Relaxed structures: Fm-3m BaF2(111) on Fm-3m PbF2(111)

1 cell of BaF2(111) on 1 of PbF2(111), with [01-1] along [10-1]; the film is strained by −4.2% and −4.2% in the plane and +4.0% along its normal. The learned potential PET-MAD placed the film on the substrate, for up to three pairs of terminations. DFT then relaxed up to 6 Å on each side of the interface, with the rest of the substrate held and the rest of the film rigid, and the same atoms of each slab alone.

The interface (6 Ba, 24 F and 6 Pb atoms), relaxed in r2SCAN+rVV10:
36
Lattice="4.1675 0 0 -2.0838 3.6092 0 0 0 53.76" pbc="T T F"
F -0.001 0.006 6.503
Pb 2.077 1.208 7.166
F -0.001 2.412 8.092
F 2.085 1.206 9.627
Pb -0.003 2.409 10.553
F 0 0 11.423
F 0 2.406 13.124
Pb 0 0 13.975
F 2.084 1.203 14.825
F 0 0 16.527
Pb 2.084 1.203 17.377
F 0 2.406 18.228
F 2.084 1.203 19.93
Pb -0.001 2.406 20.785
F 0 0 21.64
F 0 2.407 23.331
Pb 4.166 0.001 24.181
F 2.083 1.204 25.032
F 4.166 0.001 26.752
Ba 2.082 1.204 27.742
F -0.002 2.408 28.744
F 2.082 1.205 30.455
Ba -0.002 2.408 31.457
F 4.166 0.002 32.456
F -0.002 2.409 34.173
Ba 4.166 0.002 35.162
F 2.082 1.206 36.151
F -0.002 0.003 37.868
Ba 2.082 1.205 38.858
F -0.002 2.409 39.847
F 2.082 1.206 41.564
Ba -0.004 2.403 42.562
F 4.165 0.003 43.564
F 0.001 2.405 45.249
Ba -2.081 3.606 46.258
F 2.085 1.204 47.213

The strained slab of Fm-3m BaF2(111) alone (6 Ba and 12 F atoms), relaxed in r2SCAN+rVV10:
18
Lattice="4.1675 0 0 -2.0838 3.6092 0 0 0 33.6" pbc="T T F"
F -0.002 0.006 6.597
Ba 2.079 1.208 7.553
F -0.003 2.41 8.56
F 2.081 1.21 10.246
Ba -0.005 2.411 11.248
F -0.003 0.005 12.246
F -0.003 2.411 13.963
Ba -0.003 0.005 14.953
F 2.081 1.208 15.942
F -0.003 0.005 17.659
Ba 2.081 1.208 18.648
F -0.003 2.411 19.637
F 2.081 1.208 21.354
Ba -0.005 2.406 22.352
F -0.004 0.006 23.355
F 0.001 2.408 25.04
Ba -2.082 3.608 26.048
F 2.084 1.206 27.003
